Relaxed point defects in Cd5Sn3Ge2N10 (I-4)

Each is one defect in a periodic cell, named by the atoms that it adds and removes. Nearby atoms may have rearranged, and its site needn't be the most stable one. Unless it was free, the lattice is the bulk crystal's, which may come from another functional.

One Ge vacancy (Cd30Ge11N60Sn18, charge -4), relaxed in r2SCAN:
119
Lattice="-11.2063 0 0 0 -11.2063 0 -5.6031 -5.6031 13.8974" pbc="T T T"
Sn -5.642 -5.576 0.017
Cd -0.007 -0.001 0.003
Sn -7.848 -10.13 0.068
Cd -6.727 -2.269 0.069
Sn -3.335 -1.114 0.051
Cd -4.561 -8.89 0.157
N -10.796 -7.191 1.078
N -7.162 -6.215 1.106
N -11.603 -3.995 1.107
N -9.402 -10.86 1.247
N -6.328 -9.51 1.166
N -2.573 -8.61 1.209
N -4.066 -4.84 1.165
N -4.821 -1.897 1.247
N -1.841 -11.59 1.267
N -8.624 -2.618 1.255
Cd -5.618 -11.193 2.301
Ge -2.243 -10.081 2.329
Cd -3.362 -6.716 2.299
Sn -11.154 -5.601 2.317
Cd -7.81 -4.548 2.295
Ge -4.451 -3.404 2.303
Cd -1.105 -2.241 2.342
Ge -8.994 -1.125 2.33
Cd -10.073 -8.955 2.354
N -7.499 -11.988 3.42
N -3.724 -10.457 3.414
N -11.98 -9.706 3.432
N -8.371 -8.192 3.431
N -5.087 -7.37 3.394
N -5.942 -3.763 3.386
N -2.963 -3.04 3.406
N -10.471 -1.494 3.446
N -1.552 -6.016 3.518
N -9.603 -5.146 3.564
Cd -7.824 -9.989 4.452
Sn -4.467 -8.857 4.539
Cd -3.338 -12.335 4.552
Sn -11.2 -11.18 4.635
Cd -5.645 -5.681 4.575
Sn -6.722 -2.292 4.573
Cd -12.324 -7.871 4.715
Sn -8.952 -6.772 4.678
Sn -2.29 -4.513 4.69
Cd -10.088 -3.322 4.714
N -5.987 -9.611 5.735
N -5.179 -12.829 5.757
N -12.707 -11.96 5.833
N -9.704 -10.449 5.846
N -2.985 -8.269 5.933
N -7.479 -5.949 5.913
N -3.76 -5.238 5.933
N -11.989 -3.727 5.889
N -8.183 -2.953 5.884
N -10.488 -7.432 5.973
Ge -12.347 -13.425 6.945
Cd -8.975 -12.289 6.911
Sn -5.591 -11.202 6.927
Cd -13.427 -10.113 6.943
Ge -10.08 -8.976 6.947
Cd -6.715 -7.835 6.898
Ge -3.371 -6.759 6.963
Cd -11.226 -5.58 6.983
Ge -7.842 -4.454 6.955
Cd -4.494 -3.388 6.969
N -13.831 -13.784 8.042
N -10.842 -13.034 8.004
N -11.558 -9.395 8.036
N -8.569 -8.624 8.021
N -9.342 -4.798 8.042
N -7.192 -11.627 8.143
N -4.868 -7.116 8.053
N -13.096 -6.367 8.064
N -6.367 -4.091 8.071
N -4 -10.811 8.164
Sn -10.097 -14.506 9.238
Sn -12.322 -7.893 9.214
Cd -8.941 -6.717 9.166
Sn -5.619 -5.613 9.239
Cd -13.471 -4.474 9.218
Cd -6.723 -13.466 9.335
Sn -14.514 -12.334 9.34
Cd -11.204 -11.215 9.297
Sn -7.879 -10.083 9.298
Cd -4.491 -8.95 9.312
N -11.632 -15.188 10.406
N -10.776 -7.179 10.351
N -7.111 -6.361 10.446
N -15.333 -4.855 10.432
N -8.618 -13.818 10.499
N -4.833 -13.087 10.51
N -9.347 -10.837 10.519
N -6.376 -9.34 10.502
N -13.799 -8.607 10.456
N -13.034 -11.589 10.556
Cd -14.613 -6.737 11.507
Cd -7.852 -15.706 11.555
Ge -15.677 -14.605 11.572
Ge -8.976 -12.331 11.599
Cd -5.58 -11.207 11.598
Ge -13.413 -10.058 11.591
Cd -10.075 -8.951 11.577
Ge -6.744 -7.829 11.565
Sn -11.226 -5.608 11.602
Cd -12.313 -13.44 11.698
N -5.987 -14.986 12.609
N -7.451 -11.98 12.639
N -14.937 -10.42 12.628
N -11.91 -9.649 12.624
N -5.247 -7.441 12.623
N -14.202 -14.284 12.653
N -10.432 -12.67 12.7
N -8.222 -8.182 12.658
N -12.876 -6.094 12.698
N -9.594 -5.184 12.763
Sn -6.727 -13.505 13.844
Cd -7.85 -10.087 13.828
Sn -15.657 -8.917 13.844
Cd -14.479 -12.384 13.875

One Ge vacancy (Cd30Ge11N60Sn18, charge -3, atomic moments summing to 0.7 μB), loosely relaxed in r2SCAN:
119
Lattice="-11.2063 0 0 0 -11.2063 0 -5.6031 -5.6031 13.8974" pbc="T T T"
Cd -0.032 -11.208 0.008
Sn -7.973 -10.13 0.021
Sn -5.639 -5.559 0.009
Cd -4.461 -8.825 0.11
Cd -6.732 -2.28 0.078
Sn -3.339 -1.112 0.06
N -6.241 -9.683 0.999
N -10.79 -7.185 1.08
N -7.134 -6.266 1.098
N -11.606 -3.99 1.11
N -2.548 -8.6 1.229
N -4.068 -4.825 1.163
N -1.848 -11.591 1.277
N -9.42 -10.858 1.274
N -8.624 -2.62 1.256
N -4.833 -1.882 1.254
Ge -2.244 -10.085 2.34
Cd -3.366 -6.702 2.311
Sn -11.16 -5.597 2.32
Cd -7.803 -4.576 2.275
Ge -4.455 -3.399 2.31
Ge -8.991 -1.138 2.344
Cd -5.595 -11.257 2.404
Cd -10.109 -8.94 2.377
Cd -1.104 -2.242 2.355
N -5.107 -7.429 3.345
N -7.496 -11.993 3.431
N -3.729 -10.46 3.42
N -11.994 -9.712 3.45
N -8.362 -8.247 3.411
N -5.948 -3.775 3.379
N -2.966 -3.034 3.408
N -1.556 -6.013 3.52
N -10.466 -1.497 3.455
N -9.59 -5.168 3.553
Cd -7.835 -10.004 4.503
Cd -5.64 -5.719 4.535
Cd -3.329 -12.339 4.573
Sn -11.197 -11.181 4.647
Sn -4.457 -8.859 4.556
Sn -8.928 -6.805 4.647
Sn -6.726 -2.316 4.584
Cd -12.319 -7.864 4.722
Sn -2.292 -4.509 4.692
Cd -10.086 -3.344 4.709
N -5.981 -9.611 5.743
N -5.183 -12.832 5.755
N -12.706 -11.957 5.841
N -9.709 -10.461 5.867
N -2.98 -8.262 5.94
N -7.47 -5.963 5.892
N -3.772 -5.248 5.914
N -11.989 -3.727 5.887
N -8.19 -2.966 5.886
N -10.47 -7.434 5.958
Ge -12.348 -13.428 6.946
Cd -8.974 -12.301 6.919
Sn -5.589 -11.207 6.933
Cd -13.422 -10.108 6.949
Ge -10.077 -8.971 6.947
Cd -6.712 -7.833 6.903
Ge -7.84 -4.474 6.947
Ge -3.371 -6.751 6.966
Cd -11.216 -5.587 6.963
Cd -4.496 -3.398 6.96
N -13.837 -13.784 8.038
N -10.846 -13.037 8.008
N -11.556 -9.379 8.04
N -8.568 -8.618 8.023
N -9.341 -4.807 8.039
N -7.193 -11.624 8.146
N -4.865 -7.111 8.06
N -13.091 -6.352 8.059
N -6.368 -4.098 8.065
N -3.999 -10.803 8.165
Sn -10.094 -14.51 9.23
Sn -12.319 -7.877 9.21
Cd -8.94 -6.719 9.166
Sn -5.62 -5.609 9.244
Cd -13.472 -4.468 9.211
Cd -6.728 -13.47 9.324
Sn -14.515 -12.33 9.334
Cd -11.203 -11.208 9.287
Sn -7.878 -10.076 9.297
Cd -4.49 -8.944 9.316
N -11.634 -15.177 10.411
N -10.78 -7.165 10.368
N -15.328 -4.854 10.442
N -8.62 -13.822 10.5
N -4.839 -13.078 10.503
N -13.039 -11.572 10.549
N -9.349 -10.83 10.516
N -6.379 -9.327 10.507
N -13.796 -8.579 10.464
N -7.117 -6.346 10.458
Cd -14.608 -6.731 11.515
Cd -7.859 -15.699 11.563
Ge -15.693 -14.594 11.558
Ge -8.971 -12.324 11.587
Cd -5.584 -11.198 11.59
Ge -13.418 -10.044 11.585
Cd -10.073 -8.95 11.577
Ge -6.747 -7.818 11.569
Sn -11.222 -5.59 11.604
Cd -12.314 -13.415 11.676
N -5.985 -14.983 12.616
N -14.212 -14.253 12.642
N -7.454 -11.975 12.639
N -14.943 -10.402 12.621
N -11.916 -9.636 12.622
N -5.248 -7.428 12.628
N -10.435 -12.654 12.686
N -8.229 -8.167 12.662
N -12.858 -6.06 12.743
N -9.616 -16.365 12.802
Sn -6.717 -13.491 13.843
Cd -7.85 -10.081 13.829
Sn -15.666 -8.909 13.846
Cd -14.489 -12.343 13.877

One Sn vacancy (Cd30Ge12N60Sn17, charge -4), relaxed in r2SCAN:
119
Lattice="-11.2063 0 0 0 -11.2063 0 -5.6031 -5.6031 13.8974" pbc="T T T"
Cd -11.208 -11.208 0.047
Cd -4.509 -8.943 0.036
Cd -6.694 -2.262 0.032
Sn -7.905 -10.083 0.059
Sn -3.3 -1.126 0.06
N -10.773 -7.228 1.144
N -11.64 -3.98 1.147
N -9.347 -10.88 1.248
N -6.38 -9.324 1.222
N -2.652 -8.56 1.161
N -7.102 -6.351 1.188
N -4.104 -4.856 1.189
N -8.552 -2.652 1.152
N -4.824 -1.884 1.223
N -1.86 -11.538 1.255
Cd -5.602 -11.208 2.317
Ge -2.21 -10.013 2.334
Ge -6.742 -7.828 2.306
Cd -3.347 -6.72 2.299
Sn -11.207 -5.606 2.334
Cd -7.859 -4.488 2.299
Ge -4.464 -3.381 2.308
Ge -8.994 -1.202 2.328
Cd -10.156 -9.134 2.493
Cd -1.043 -2.071 2.507
N -7.434 -11.999 3.338
N -3.769 -10.417 3.341
N -12.025 -9.626 3.399
N -8.228 -8.187 3.375
N -5.232 -7.433 3.36
N -5.974 -3.774 3.361
N -2.979 -3.017 3.377
N -10.382 -1.554 3.404
N -1.606 -6.023 3.541
N -9.603 -5.183 3.54
Cd -3.26 -12.283 4.568
Cd -7.945 -10.132 4.558
Sn -4.461 -8.924 4.579
Cd -5.605 -5.604 4.63
Sn -6.747 -2.283 4.58
Cd -12.277 -7.945 4.704
Sn -8.925 -6.742 4.681
Sn -2.285 -4.464 4.681
Cd -10.142 -3.251 4.695
N -5.189 -12.811 5.723
N -6.02 -9.6 5.719
N -12.774 -12.033 5.857
N -9.632 -10.371 5.856
N -3.015 -8.23 5.886
N -10.416 -7.43 5.924
N -7.434 -5.971 5.901
N -3.775 -5.236 5.901
N -12.001 -3.772 5.921
N -8.197 -2.976 5.881
Cd -9.153 -12.248 6.749
Cd -13.268 -10.164 6.757
Ge -12.415 -13.419 6.932
Sn -5.607 -11.205 6.927
Ge -10.002 -8.989 6.933
Cd -11.208 -5.599 6.949
Cd -6.721 -7.858 6.964
Ge -3.379 -6.745 6.956
Ge -7.831 -4.461 6.952
Cd -4.488 -3.348 6.963
N -10.884 -13.063 8.009
N -11.532 -9.343 8.009
N -13.09 -6.382 8.04
N -9.325 -4.821 8.039
N -13.861 -13.864 8.112
N -7.236 -11.637 8.108
N -3.983 -10.774 8.116
N -8.556 -8.547 8.113
N -4.857 -7.101 8.072
N -6.354 -4.103 8.071
Sn -10.084 -14.501 9.2
Cd -11.207 -11.204 9.215
Sn -12.329 -7.906 9.204
Cd -8.945 -6.689 9.233
Cd -13.468 -4.515 9.234
Cd -6.736 -13.449 9.3
Sn -14.535 -12.32 9.285
Sn -7.88 -10.091 9.282
Cd -4.474 -8.96 9.304
Sn -5.606 -5.602 9.269
N -11.608 -15.2 10.389
N -10.804 -7.208 10.391
N -8.619 -13.835 10.505
N -4.839 -13.074 10.506
N -13.051 -11.563 10.512
N -9.362 -10.848 10.512
N -6.371 -9.34 10.507
N -13.795 -8.575 10.507
N -7.094 -6.341 10.491
N -15.321 -4.865 10.49
Cd -7.824 -15.685 11.58
Ge -15.679 -14.578 11.575
Cd -12.329 -13.424 11.578
Ge -8.975 -12.338 11.584
Cd -5.605 -11.207 11.581
Ge -13.439 -10.073 11.585
Cd -10.084 -8.986 11.577
Ge -6.735 -7.836 11.575
Cd -14.591 -6.724 11.583
Sn -11.205 -5.6 11.58
N -5.962 -14.967 12.647
N -5.246 -7.447 12.648
N -14.179 -14.222 12.652
N -10.467 -12.697 12.67
N -7.472 -11.977 12.656
N -14.943 -10.438 12.652
N -11.945 -9.716 12.67
N -8.233 -8.191 12.652
N -12.811 -6.005 12.769
N -9.6 -5.2 12.773
Sn -6.72 -13.488 13.877
Cd -14.563 -12.335 13.852
Sn -11.206 -11.206 13.89
Cd -7.849 -10.077 13.854
Sn -15.697 -8.931 13.876

One Sn vacancy (Cd30Ge12N60Sn17, charge -3, atomic moments summing to 0.7 μB), loosely relaxed in r2SCAN:
119
Lattice="-11.2063 0 0 0 -11.2063 0 -5.6031 -5.6031 13.8974" pbc="T T T"
Cd -11.209 -11.211 0.041
Cd -4.506 -8.946 0.038
Cd -6.699 -2.263 0.039
Sn -7.908 -10.084 0.051
Sn -3.289 -1.127 0.061
N -10.783 -7.219 1.137
N -9.348 -10.88 1.246
N -6.384 -9.329 1.22
N -2.646 -8.557 1.167
N -7.109 -6.353 1.188
N -4.101 -4.856 1.19
N -11.638 -3.964 1.159
N -8.562 -2.653 1.159
N -4.819 -1.884 1.215
N -1.851 -11.536 1.261
Cd -5.585 -11.211 2.301
Ge -2.204 -10.01 2.338
Ge -6.751 -7.831 2.297
Cd -3.355 -6.72 2.296
Sn -11.213 -5.599 2.327
Cd -7.855 -4.487 2.296
Ge -4.452 -3.376 2.304
Ge -8.994 -1.201 2.328
Cd -10.179 -9.129 2.46
Cd -12.224 -2.042 2.532
N -7.423 -12.004 3.332
N -3.766 -10.416 3.347
N -12.019 -9.651 3.422
N -8.245 -8.194 3.369
N -5.247 -7.434 3.356
N -5.964 -3.776 3.351
N -2.969 -3.005 3.379
N -1.611 -6.016 3.536
N -9.607 -5.183 3.535
N -10.361 -1.5 3.452
Cd -7.901 -10.131 4.479
Cd -3.227 -12.269 4.564
Sn -4.48 -8.923 4.571
Cd -5.603 -5.602 4.623
Sn -6.721 -2.288 4.569
Cd -12.315 -7.937 4.677
Sn -8.923 -6.736 4.67
Sn -2.289 -4.46 4.678
Cd -10.138 -3.253 4.676
N -5.17 -12.809 5.718
N -6.044 -9.605 5.716
N -12.762 -12.002 5.9
N -3.039 -8.228 5.881
N -10.432 -7.441 5.897
N -7.436 -5.98 5.897
N -3.777 -5.233 5.899
N -11.998 -3.756 5.91
N -8.178 -2.997 5.857
N -9.47 -10.369 5.997
Cd -9.105 -12.354 6.811
Cd -13.328 -10.139 6.773
Ge -12.403 -13.42 6.942
Sn -5.608 -11.211 6.92
Cd -11.218 -5.59 6.934
Ge -7.827 -4.471 6.948
Ge -10.055 -8.919 6.985
Cd -6.707 -7.849 6.956
Ge -3.386 -6.741 6.954
Cd -4.484 -3.349 6.962
N -10.875 -13.067 8.018
N -11.557 -9.349 8.012
N -13.088 -6.383 8.031
N -9.331 -4.828 8.025
N -13.855 -13.855 8.107
N -7.247 -11.638 8.095
N -4.004 -10.777 8.125
N -8.558 -8.575 8.083
N -4.859 -7.101 8.073
N -6.355 -4.103 8.065
Sn -10.082 -14.517 9.212
Cd -11.216 -11.211 9.227
Sn -12.347 -7.897 9.216
Cd -8.943 -6.692 9.227
Cd -13.472 -4.514 9.231
Cd -6.736 -13.455 9.302
Sn -14.539 -12.321 9.288
Sn -7.883 -10.104 9.294
Cd -4.478 -8.955 9.309
Sn -5.607 -5.599 9.267
N -11.61 -15.209 10.389
N -10.799 -7.214 10.38
N -8.617 -13.836 10.505
N -4.845 -13.074 10.502
N -13.056 -11.563 10.512
N -9.372 -10.849 10.511
N -6.377 -9.342 10.497
N -13.802 -8.576 10.511
N -7.101 -6.349 10.477
N -15.323 -4.864 10.486
Cd -7.822 -15.69 11.582
Ge -15.682 -14.578 11.573
Cd -12.329 -13.427 11.578
Ge -8.98 -12.34 11.587
Cd -5.607 -11.209 11.584
Ge -13.442 -10.076 11.589
Cd -10.091 -8.988 11.59
Ge -6.741 -7.838 11.57
Cd -14.596 -6.721 11.588
Sn -11.201 -5.608 11.582
N -5.965 -14.967 12.645
N -14.182 -14.222 12.646
N -8.236 -8.194 12.649
N -5.251 -7.451 12.64
N -10.47 -12.7 12.672
N -7.476 -11.969 12.653
N -14.949 -10.44 12.652
N -11.951 -9.717 12.675
N -12.811 -6.009 12.767
N -9.595 -5.204 12.773
Cd -14.567 -12.339 13.85
Sn -6.725 -13.483 13.868
Sn -11.208 -11.207 13.894
Cd -7.844 -10.071 13.863
Sn -15.701 -8.931 13.872

One interstitial N atom (Cd30Ge12N61Sn18, charge +3), loosely relaxed in r2SCAN:
121
Lattice="-11.2063 0 0 0 -11.2063 0 -5.6031 -5.6031 13.8974" pbc="T T T"
Sn -7.883 -10.083 0.04
Sn -5.602 -5.582 0.002
Sn -3.303 -1.113 0.043
Cd -4.473 -8.932 0.082
Cd -6.715 -2.255 0.064
N -11.615 -3.988 1.109
N -1.818 -11.563 1.246
N -9.364 -10.848 1.246
N -6.371 -9.331 1.236
N -2.568 -8.574 1.245
N -10.777 -7.206 1.155
N -7.114 -6.332 1.188
N -4.093 -4.844 1.194
N -8.608 -2.621 1.214
N -4.812 -1.866 1.221
Cd -5.607 -11.233 2.253
Ge -2.202 -10.073 2.299
Cd -10.047 -8.997 2.296
Ge -6.747 -7.811 2.271
Cd -3.355 -6.694 2.255
Sn -11.197 -5.575 2.316
Cd -7.852 -4.474 2.274
Ge -4.453 -3.366 2.286
Cd -1.092 -2.213 2.307
Ge -8.962 -1.141 2.301
N -5.231 -7.408 3.329
N -5.972 -3.722 3.323
N -7.462 -11.96 3.364
N -3.705 -10.461 3.366
N -11.938 -9.752 3.426
N -8.209 -8.18 3.391
N -2.951 -3.016 3.367
N -10.43 -1.529 3.408
N -1.613 -6.023 3.542
N -9.606 -5.18 3.545
Sn -4.576 -8.982 4.437
Cd -3.32 -12.346 4.538
Cd -7.846 -10.086 4.532
Cd -12.051 -7.86 4.461
Cd -5.662 -5.553 4.518
Sn -11.148 -11.244 4.612
Sn -6.719 -2.259 4.56
Sn -8.86 -6.715 4.674
Sn -2.287 -4.451 4.668
Cd -10.069 -3.324 4.702
N -5.188 -12.719 5.702
N -12.646 -12.081 5.762
N -9.661 -10.47 5.808
N -6.004 -9.527 5.764
N -3.332 -7.903 5.853
N -10.38 -7.489 5.898
N -7.398 -5.935 5.9
N -3.886 -4.976 5.883
N -11.986 -3.822 5.936
N -8.167 -2.957 5.858
N -13.423 -8.101 6.519
Cd -8.936 -12.312 6.931
Sn -5.592 -11.154 6.943
Ge -10.008 -9.028 6.941
Cd -11.031 -5.587 6.852
Ge -12.307 -13.486 6.961
Cd -6.77 -7.807 6.978
Ge -3.801 -6.4 6.966
Ge -7.795 -4.428 6.956
Cd -4.56 -3.172 7.04
Cd -13.229 -10.44 7.083
N -13.236 -7.159 7.455
N -13.83 -13.726 8.041
N -10.805 -13.075 7.991
N -11.44 -9.52 8.05
N -8.559 -8.625 8.047
N -9.284 -4.831 8.037
N -3.954 -10.728 8.123
N -6.361 -4.024 8.096
N -7.178 -11.589 8.154
N -4.982 -6.995 8.182
Sn -10.041 -14.531 9.222
Cd -8.913 -6.726 9.202
Sn -7.873 -10.075 9.343
Cd -4.49 -8.908 9.342
Sn -12.237 -8.094 9.251
Cd -6.741 -13.407 9.382
Sn -14.529 -12.267 9.359
Cd -11.111 -11.328 9.368
Sn -5.71 -5.484 9.376
Cd -13.524 -4.234 9.397
N -10.792 -7.188 10.329
N -11.608 -15.224 10.359
N -8.624 -13.819 10.531
N -4.827 -13.042 10.524
N -13.016 -11.554 10.544
N -6.358 -9.299 10.503
N -13.788 -8.579 10.477
N -7.161 -6.312 10.537
N -15.316 -4.829 10.488
N -9.327 -10.825 10.584
Cd -7.866 -15.656 11.632
Ge -15.667 -14.538 11.607
Cd -12.283 -13.419 11.648
Ge -8.961 -12.334 11.632
Cd -5.617 -11.17 11.611
Ge -13.422 -10.063 11.61
Cd -10.07 -8.962 11.638
Ge -6.74 -7.812 11.587
Cd -14.581 -6.714 11.559
Sn -11.219 -5.618 11.584
N -5.956 -14.954 12.64
N -14.937 -10.415 12.647
N -5.23 -7.424 12.621
N -14.159 -14.205 12.663
N -10.445 -12.698 12.719
N -7.453 -11.972 12.684
N -11.941 -9.68 12.689
N -8.221 -8.183 12.668
N -12.828 -6.023 12.762
N -9.631 -5.184 12.79
Cd -14.554 -12.306 13.832
Cd -7.862 -10.074 13.837
Sn -15.68 -8.901 13.839
Sn -6.705 -13.482 13.869
Cd -16.796 -5.597 13.881

One interstitial N atom (Cd30Ge12N61Sn18, charge -1, atomic moments summing to 1.5 μB), loosely relaxed in r2SCAN:
121
Lattice="-11.2063 0 0 0 -11.2063 0 -5.6031 -5.6031 13.8974" pbc="T T T"
Sn -7.89 -10.077 0.042
Cd -6.754 -2.262 0.043
Sn -3.336 -1.115 0.034
Cd -4.475 -8.938 0.062
N -0.45 -4.07 0.903
N -1.846 -11.562 1.247
N -6.362 -9.352 1.226
N -2.583 -8.589 1.228
N -10.797 -7.17 1.161
N -7.113 -6.392 1.171
N -4.14 -4.844 1.179
N -8.643 -2.622 1.212
N -4.867 -1.866 1.197
N -9.366 -10.829 1.261
Cd -1.158 -2.204 2.243
Cd -5.589 -11.211 2.308
Ge -2.225 -10.062 2.332
Cd -10.103 -8.954 2.344
Ge -6.739 -7.851 2.296
Cd -3.398 -6.701 2.276
Cd -7.858 -4.517 2.252
Ge -4.539 -3.372 2.291
Ge -8.97 -1.132 2.314
Sn -11.205 -5.503 2.372
N -6.042 -3.791 3.334
N -7.445 -11.996 3.368
N -3.734 -10.425 3.392
N -11.956 -9.719 3.442
N -8.199 -8.257 3.398
N -5.247 -7.438 3.358
N -3.139 -2.993 3.412
N -10.404 -1.472 3.447
N -1.662 -6.12 3.514
N -9.48 -5.29 3.519
N -11.75 -3.798 3.52
Cd -3.341 -12.325 4.565
Sn -11.201 -11.225 4.638
Cd -7.855 -10.133 4.567
Sn -4.481 -8.907 4.581
Cd -5.575 -5.586 4.628
Sn -2.222 -4.424 4.646
Sn -6.726 -2.305 4.574
Cd -12.304 -7.883 4.718
Sn -8.846 -6.786 4.695
Cd -10.042 -3.397 4.775
N -5.198 -12.815 5.753
N -12.703 -11.983 5.84
N -9.695 -10.472 5.838
N -6.017 -9.604 5.751
N -3.019 -8.24 5.876
N -10.394 -7.499 5.88
N -7.392 -5.991 5.933
N -3.734 -5.229 5.876
N -8.176 -2.986 5.887
N -12.013 -3.809 6.113
Cd -8.97 -12.32 6.936
Cd -13.435 -10.113 6.919
Ge -10.053 -9.003 6.947
Ge -3.367 -6.728 6.942
Cd -4.457 -3.377 6.948
Ge -12.34 -13.429 7.001
Sn -5.604 -11.21 6.952
Cd -6.687 -7.852 7.002
Cd -11.166 -5.666 6.98
Ge -7.8 -4.482 6.971
N -10.827 -13.01 8.035
N -11.566 -9.382 7.995
N -8.571 -8.639 8.044
N -13.075 -6.393 8.029
N -9.302 -4.835 8.04
N -13.851 -13.751 8.069
N -4.832 -7.093 8.072
N -6.327 -4.082 8.063
N -7.205 -11.625 8.16
N -4.004 -10.772 8.156
Sn -10.077 -14.524 9.204
Sn -12.328 -7.903 9.207
Cd -8.931 -6.734 9.199
Cd -13.465 -4.478 9.158
Cd -6.716 -13.472 9.338
Sn -14.54 -12.304 9.342
Cd -11.199 -11.194 9.287
Sn -7.885 -10.093 9.334
Cd -4.481 -8.927 9.337
Sn -5.59 -5.587 9.258
N -11.626 -15.205 10.361
N -10.788 -7.208 10.37
N -7.1 -6.335 10.447
N -8.621 -13.839 10.492
N -4.844 -13.052 10.533
N -13.035 -11.567 10.533
N -6.373 -9.326 10.513
N -13.783 -8.578 10.5
N -15.3 -4.823 10.451
N -9.364 -10.842 10.55
Cd -14.571 -6.688 11.525
Cd -7.82 -15.689 11.561
Ge -15.673 -14.57 11.576
Cd -12.323 -13.445 11.592
Ge -8.985 -12.363 11.588
Cd -5.619 -11.189 11.62
Ge -13.424 -10.067 11.585
Cd -10.107 -8.971 11.6
Ge -6.742 -7.806 11.56
Sn -11.206 -5.598 11.565
N -5.964 -14.955 12.641
N -14.925 -10.425 12.635
N -8.242 -8.155 12.63
N -5.23 -7.398 12.592
N -14.184 -14.212 12.663
N -10.465 -12.721 12.684
N -7.488 -11.998 12.652
N -11.955 -9.704 12.692
N -12.816 -6.008 12.76
N -9.602 -5.172 12.763
Cd -14.583 -12.314 13.845
Cd -7.941 -10.088 13.777
Sn -15.693 -8.899 13.796
Cd -16.8 -16.795 13.89
Sn -6.709 -13.47 13.876
Sn -11.226 -11.224 13.882

One interstitial N atom (Cd30Ge12N61Sn18, charge +2, atomic moments summing to 0.7 μB), loosely relaxed in r2SCAN:
121
Lattice="-11.2063 0 0 0 -11.2063 0 -5.6031 -5.6031 13.8974" pbc="T T T"
Sn -7.884 -10.063 0.042
Cd -4.444 -8.926 0.032
Sn -3.284 -1.128 0.027
Cd -6.693 -2.279 0.072
N -10.768 -7.205 1.112
N -11.6 -4 1.142
N -9.383 -10.815 1.232
N -6.366 -9.27 1.194
N -2.564 -8.579 1.224
N -7.091 -6.325 1.202
N -4.053 -4.882 1.169
N -8.605 -2.623 1.233
N -4.791 -1.873 1.237
N -1.818 -11.563 1.253
Cd -5.494 -11.088 2.151
Ge -4.394 -3.408 2.248
Ge -2.202 -10.059 2.311
Cd -10.093 -8.97 2.327
Ge -6.729 -7.799 2.299
Cd -3.352 -6.73 2.29
Sn -11.197 -5.623 2.324
Cd -7.834 -4.493 2.275
Cd -1.116 -2.214 2.291
Ge -8.97 -1.106 2.259
N -7.417 -11.835 3.227
N -5.927 -3.775 3.307
N -3.707 -10.43 3.382
N -11.947 -9.687 3.428
N -8.229 -8.155 3.376
N -5.232 -7.422 3.37
N -2.957 -3.029 3.399
N -10.428 -1.453 3.398
N -1.593 -6.03 3.53
N -9.579 -5.164 3.554
Sn -6.407 -2.046 4.235
Cd -3.256 -12.311 4.548
Cd -7.863 -10.045 4.534
Cd -10.353 -3.338 4.498
Sn -11.196 -11.178 4.617
Sn -4.469 -8.914 4.568
Cd -5.61 -5.595 4.639
Cd -12.33 -7.875 4.712
Sn -8.925 -6.745 4.696
Sn -2.317 -4.51 4.69
N -8.344 -2.476 5.549
N -5.143 -12.83 5.742
N -6.007 -9.649 5.709
N -12.665 -11.959 5.836
N -9.698 -10.389 5.791
N -3.02 -8.247 5.873
N -10.439 -7.453 5.892
N -7.408 -6.093 5.945
N -3.787 -5.261 5.917
N -12.003 -3.757 5.893
N -7.631 -3.362 5.969
Ge -12.353 -13.443 6.943
Sn -5.59 -11.219 6.942
Cd -13.43 -10.104 6.931
Ge -10.069 -8.953 6.951
Cd -6.658 -7.955 7.019
Ge -3.377 -6.769 6.971
Cd -11.235 -5.62 6.959
Cd -4.52 -3.416 6.986
Cd -9.132 -12.047 7.127
Ge -7.749 -4.854 7.257
N -13.843 -13.802 8.016
N -10.848 -13.077 8.016
N -11.56 -9.382 8.003
N -8.565 -8.655 8.043
N -13.08 -6.394 8.033
N -7.206 -11.666 8.135
N -3.994 -10.813 8.145
N -4.834 -7.154 8.088
N -9.373 -4.898 8.087
N -6.311 -4.207 8.197
Sn -12.33 -7.907 9.226
Cd -13.458 -4.49 9.19
Sn -10.084 -14.535 9.257
Sn -14.509 -12.345 9.319
Cd -11.226 -11.198 9.31
Sn -7.863 -10.107 9.343
Cd -8.944 -6.827 9.311
Cd -6.708 -13.496 9.365
Cd -4.45 -8.984 9.361
Sn -5.506 -5.699 9.378
N -11.629 -15.219 10.39
N -10.806 -7.236 10.416
N -8.607 -13.849 10.504
N -4.814 -13.102 10.495
N -13.04 -11.584 10.541
N -9.361 -10.863 10.524
N -6.348 -9.372 10.52
N -13.777 -8.596 10.517
N -7.085 -6.395 10.493
N -15.233 -4.88 10.518
Cd -7.808 -15.718 11.56
Ge -15.644 -14.592 11.58
Cd -12.306 -13.445 11.613
Ge -8.966 -12.356 11.592
Cd -5.568 -11.239 11.591
Ge -13.419 -10.081 11.605
Cd -10.088 -9.004 11.625
Ge -6.716 -7.87 11.594
Cd -14.526 -6.746 11.614
Sn -11.204 -5.612 11.597
N -5.951 -14.976 12.617
N -7.45 -11.997 12.639
N -5.218 -7.457 12.64
N -14.168 -14.209 12.663
N -10.445 -12.712 12.684
N -14.926 -10.444 12.663
N -11.945 -9.713 12.707
N -8.213 -8.217 12.666
N -12.782 -6.022 12.824
N -9.582 -5.189 12.773
Sn -6.702 -13.501 13.839
Cd -14.522 -12.326 13.834
Cd -7.818 -10.115 13.814
Sn -11.186 -11.217 13.89
Sn -15.671 -8.934 13.852
Cd -5.597 -5.604 13.865
